Relaxed surfaces of NaHf5Ti2Te7Si7 (C2/c)

Miller indices refer to the conventional cell with roughly a = 8.1 Å, b = 23.2 Å, c = 13.1 Å, beta = 119.8°. A slab's termination, or an adsorbate's site, needn't be the most stable one. Unless it was free, the lattice is the bulk crystal's, which may come from another functional.

A (011) slab (30 Hf, 6 Na, 42 Si, 42 Te and 12 Ti atoms), relaxed in r2SCAN:
132
Lattice="8.119 0 0 -1.6117 25.9157 0 0 0 30.3898" pbc="T T F"
Te 5.822 16.372 7.216
Si 5.024 1.653 7.561
Si 0.868 2.053 7.787
Te 5.357 10.679 7.93
Te 0.599 4.789 8.112
Hf 3.198 3.521 8.25
Te -1.318 24.83 8.25
Hf 2.835 0.56 8.648
Si 4.842 14.446 8.558
Hf 3.304 12.267 8.75
Te 1.607 18.241 8.815
Si 7.116 1.973 9.115
Si 2.455 14.79 9.168
Ti 4.023 16.851 9.153
Te 0.779 11.337 9.268
Hf 4.276 25.604 9.303
Te 4.105 5.92 9.499
Na 2.067 21.216 9.691
Ti 6.392 4.316 9.801
Si 0.025 14.93 9.843
Si 4.804 2.182 9.902
Na 3.439 8.972 9.907
Hf 6.479 12.729 9.961
Hf -0.803 17.473 10.244
Te 1.909 24.244 10.223
Te 4.929 19.171 10.291
Si 2.377 2.448 10.532
Ti 0.639 0.469 10.639
Si 5.674 15.32 10.618
Hf 1.607 5.028 10.983
Te 7.323 6.627 11.145
Si -0.058 2.867 11.251
Si 3.259 15.662 11.32
Te 4.048 11.838 11.406
Ti 1.663 13.546 11.419
Hf 2.438 18.253 11.713
Te 0.029 19.839 11.839
Si 0.819 16.012 11.94
Si 5.677 3.168 12.013
Te 4.965 25.19 12.01
Hf 4.068 0.854 12.112
Hf 4.875 5.724 12.463
Si 3.247 3.478 12.644
Te 2.43 7.334 12.559
Te -0.711 12.523 12.689
Si 6.534 16.423 12.713
Hf 4.908 14.185 12.962
Hf 5.687 19.003 13.155
Te 3.213 20.599 13.247
Te 0.025 25.884 13.321
Si 0.82 3.886 13.387
Si 4.066 16.778 13.433
Hf 7.326 1.655 13.579
Ti 0.022 6.367 13.939
Te 5.737 8.054 14.023
Si 6.505 4.236 14.141
Si 1.647 17.155 14.139
Te 2.45 13.362 14.235
Hf 0.028 14.92 14.354
Ti 0.855 19.666 14.632
Te 6.555 21.345 14.652
Si -0.774 17.535 14.831
Te 4.893 0.751 14.942
Si 4.088 4.557 14.855
Hf 2.439 2.329 15.01
Na 5.784 24.364 15.141
Na 6.456 11.043 15.249
Hf 3.293 7.162 15.38
Te 0.839 8.74 15.448
Si 1.643 4.934 15.534
Si 4.894 17.872 15.559
Te 5.684 14.061 15.738
Ti 3.265 15.741 15.757
Hf 4.092 20.487 16.036
Si 7.346 5.255 16.248
Te 1.67 22.045 16.155
Si 2.473 18.252 16.251
Te -0.006 1.437 16.367
Ti 5.709 3.124 16.451
Hf 6.524 7.836 16.81
Si 4.912 5.605 17.003
Si 0.054 18.629 16.957
Te 4.095 9.523 17.068
Te 0.907 14.808 17.143
Hf 6.552 16.404 17.235
Hf -0.788 21.222 17.428
Si 2.485 6.013 17.746
Si 5.705 18.983 17.676
Te 4.831 22.884 17.701
Te 3.302 2.158 17.831
Hf 0.857 3.767 17.927
Hf 1.664 8.637 18.278
Si 0.054 6.323 18.377
Te 7.274 10.217 18.38
Si 3.301 19.395 18.449
Te 4.091 15.568 18.551
Hf 1.682 17.154 18.677
Ti 2.457 21.861 18.971
Te 0.072 23.568 18.983
Si 5.789 6.625 19.139
Si 0.861 19.745 19.07
Te 6.528 2.865 19.244
Hf 4.125 4.463 19.407
Ti 5.093 9.022 19.751
Si 6.565 20.087 19.771
Si 3.355 7.043 19.858
Te -0.809 16.236 20.099
Hf 4.923 17.934 20.146
Te 2.211 11.163 20.167
Hf 5.76 22.678 20.428
Na 2.293 0.519 20.483
Si 0.928 7.309 20.487
Si 4.095 20.477 20.547
Ti 7.459 5.175 20.588
Na 2.053 14.191 20.699
Te 1.627 3.571 20.891
Hf -0.156 9.803 21.087
Te 3.341 24.07 21.121
Ti 0.097 18.556 21.237
Si 1.665 20.616 21.222
Si 6.735 7.518 21.275
Te 2.513 17.166 21.574
Hf 0.816 23.14 21.639
Hf 2.897 8.932 21.741
Si -0.722 20.961 21.831
Hf 2.533 5.97 22.139
Te 5.438 10.577 22.139
Te 5.133 4.702 22.277
Te -1.237 24.728 22.46
Si 4.864 7.438 22.603
Si 0.708 7.839 22.829
Te 6.417 19.035 23.174

A (24-1) slab (40 Hf, 8 Na, 56 Si, 56 Te and 16 Ti atoms), relaxed in r2SCAN with the first 76 atoms held:
176
Lattice="17.2346 0 0 3.8426 19.02 0 0 0 29.035" pbc="T T F"
Hf 10.4 5.221 11.838
Si 11.788 7.619 11.803
Te 17.374 17.096 11.79
Si 13.138 5.433 12.056
Hf 14.535 7.814 12.058
Na 7.991 0.764 12.158
Te 2.758 12.746 12.214
Te 11.437 14.996 12.175
Ti 13.131 0.906 12.349
Si 14.468 3.233 12.292
Si 15.793 1.071 12.524
Hf 17.222 3.435 12.539
Te 14.163 10.664 12.563
Te 5.433 8.342 12.741
Ti 19.654 15.588 12.797
Si 3.777 17.894 12.757
Te 16.832 6.29 13.014
Si 5.096 15.758 12.998
Ti 6.454 18.064 12.959
Te 8.102 3.968 13.193
Hf 5.043 11.197 13.217
Si 6.472 13.561 13.232
Ti 9.134 13.726 13.407
Te 2.273 1.886 13.542
Si 7.797 11.399 13.464
Na 14.275 13.868 13.598
Te 14.671 18.656 13.581
Hf 7.73 6.818 13.698
Si 9.127 9.199 13.7
Hf 11.866 9.411 13.917
Si 10.477 7.013 13.953
Te 8.733 16.556 13.966
Te 17.371 14.304 14.058
Hf 10.422 2.476 14.185
Si 11.806 4.854 14.188
Si 13.16 2.641 14.403
Hf 14.548 5.029 14.394
Te 11.434 12.265 14.46
Si 14.465 0.495 14.632
Te 2.799 9.891 14.575
Hf 16.92 17.128 14.641
Si 19.662 17.303 14.847
Hf 17.203 0.661 14.85
Te 14.097 7.852 14.977
Te 5.5 5.6 15.069
Hf 19.602 12.746 15.118
Si 3.756 15.143 15.082
Si 5.106 12.958 15.335
Hf 6.503 15.338 15.337
Na 17.193 8.288 15.437
Te 8.118 1.251 15.493
Te 16.797 3.5 15.454
Ti 5.099 8.43 15.628
Si 6.436 10.757 15.572
Si 7.761 8.596 15.803
Hf 9.191 10.96 15.818
Te 6.131 18.189 15.842
Si 9.137 6.398 16.037
Te 14.636 15.866 16.021
Ti 7.78 4.093 16.076
Ti 11.814 6.568 16.238
Si 10.456 4.263 16.278
Te 8.8 13.815 16.294
Si 11.832 2.065 16.511
Te 17.305 11.492 16.472
Hf 14.246 18.721 16.496
Ti 14.494 2.231 16.686
Si 17 18.924 16.743
Te 11.476 9.41 16.821
Na 2.4 2.373 16.877
Te 2.796 7.161 16.86
Hf 16.933 14.343 16.978
Si 18.33 16.723 16.979
Te 14.093 5.061 17.245
Si 19.68 14.538 17.232
Hf 3.834 16.935 17.197
Te 20.14 18.266 7.401
Te 5.575 13.895 7.933
Si 17.063 4.241 8.131
Hf 15.787 1.922 8.21
Te 2.307 7.25 8.155
Si 1.18 2.16 8.429
Te 4.777 2.921 8.513
Hf 2.452 4.575 8.536
Te 8.287 9.627 8.481
Si 2.5 0.003 8.614
Hf 4.98 16.674 8.616
Na 2.867 12.307 8.707
Si 7.673 16.838 8.81
Te 10.977 5.342 8.895
Hf 5.134 0.158 8.987
Te 11.324 17.578 9.04
Si 8.981 14.619 9.059
Ti 7.686 12.354 9.175
Te 13.388 0.881 9.332
Si 10.272 12.459 9.278
Na 5.156 7.696 9.368
Te 13.902 13.085 9.412
Hf 11.638 14.759 9.431
Si 11.662 10.236 9.516
Ti 10.362 7.995 9.638
Si 13.016 8.128 9.75
Te 16.46 8.835 9.904
Ti 14.216 10.357 9.886
Te 19.942 15.448 9.922
Hf 13.02 3.68 10.017
Si 14.445 6.001 9.985
Ti 17.127 6.118 10.146
Si 15.793 3.857 10.172
Te 5.425 11.092 10.302
Hf 19.569 18.311 10.365
Si 17.151 1.658 10.468
Hf 2.67 1.857 10.653
Si 5.103 18.477 10.691
Te 8.114 6.734 10.777
Hf 5.045 13.96 10.873
Si 6.42 16.351 10.914
Si 7.782 14.105 11.15
Hf 9.153 16.488 11.078
Te 10.8 2.355 11.308
Te 2.309 4.775 11.27
Hf 7.704 9.572 11.336
Si 9.07 11.981 11.381
Hf 11.802 12.106 11.506
Si 10.441 9.735 11.598
Te 4.991 0.366 11.745
Te 5.399 2.771 17.29
Si 3.793 12.421 17.438
Hf 2.432 10.05 17.529
Te 16.825 0.781 17.727
Si 5.163 10.176 17.654
Hf 6.53 12.584 17.699
Te 11.924 17.382 17.765
Si 6.451 8.052 17.886
Hf 5.08 5.669 17.957
Si 7.813 5.805 18.121
Hf 9.189 8.196 18.162
Si 9.13 3.679 18.344
Te 6.119 15.423 18.259
Hf 7.721 1.279 18.382
Si 10.475 1.479 18.567
Hf 11.899 3.845 18.67
Te 8.808 11.065 18.733
Ti 14.341 16.038 18.89
Si 15.675 18.299 18.863
Hf 18.448 18.476 19.018
Te 11.526 6.708 19.113
Ti 17.251 11.799 19.149
Te 15.008 13.322 19.131
Si 17.023 16.156 19.05
Si 18.452 14.028 19.285
Ti 3.871 14.161 19.397
Si 2.571 11.92 19.519
Hf 2.595 7.398 19.604
Te 17.566 9.071 19.623
Te 14.237 2.255 19.703
Na 9.077 14.461 19.667
Si 3.962 9.698 19.757
Ti 6.547 9.803 19.86
Hf 5.256 2.979 20.048
Te 2.909 4.578 19.995
Si 5.252 7.537 19.976
Te 20.491 16.815 20.14
Si 6.56 5.318 20.225
Na 11.366 9.849 20.328
Si 7.89 3.134 20.421
Hf 9.254 5.483 20.419
Te 5.613 0.215 20.522
Hf 11.781 17.581 20.499
Si 9.211 0.976 20.606
Te 5.947 12.53 20.554
Hf 11.838 1.215 20.825
Te 11.927 14.906 20.88
Si 14.405 17.916 20.904
Te 8.659 8.262 21.102
Te 11.328 3.891 21.634
